Relaxed crystal structures

YCu4Au (F-43m), relaxed in r2SCAN:
{"group": "F-43m", "cell": {"a": 7.068}, "sites": [["Y", "4a", 0, 0, 0], ["Cu", "16e", 0.624, 0.624, 0.624], ["Au", "4c", 0.25, 0.25, 0.25]]}

YPtCu4 (F-43m), relaxed in r2SCAN:
{"group": "F-43m", "cell": {"a": 7}, "sites": [["Y", "4a", 0, 0, 0], ["Cu", "16e", 0.624, 0.624, 0.624], ["Pt", "4c", 0.25, 0.25, 0.25]]}

YCu4Sn (F-43m), relaxed in r2SCAN:
{"group": "F-43m", "cell": {"a": 7.221}, "sites": [["Y", "4a", 0, 0, 0], ["Cu", "16e", 0.625, 0.625, 0.625], ["Sn", "4c", 0.25, 0.25, 0.25]]}

CaCu4Sn (F-43m), relaxed in r2SCAN:
{"group": "F-43m", "cell": {"a": 7.187}, "sites": [["Ca", "4a", 0, 0, 0], ["Cu", "16e", 0.625, 0.625, 0.625], ["Sn", "4c", 0.25, 0.25, 0.25]]}

YCu4Hg (F-43m), relaxed in r2SCAN:
{"group": "F-43m", "cell": {"a": 7.15}, "sites": [["Y", "4a", 0, 0, 0], ["Cu", "16e", 0.6242, 0.6242, 0.6242], ["Hg", "4c", 0.25, 0.25, 0.25]]}

CaCu4Au (F-43m), relaxed in r2SCAN:
{"group": "F-43m", "cell": {"a": 7.083}, "sites": [["Ca", "4a", 0, 0, 0], ["Cu", "16e", 0.6242, 0.6242, 0.6242], ["Au", "4c", 0.25, 0.25, 0.25]]}
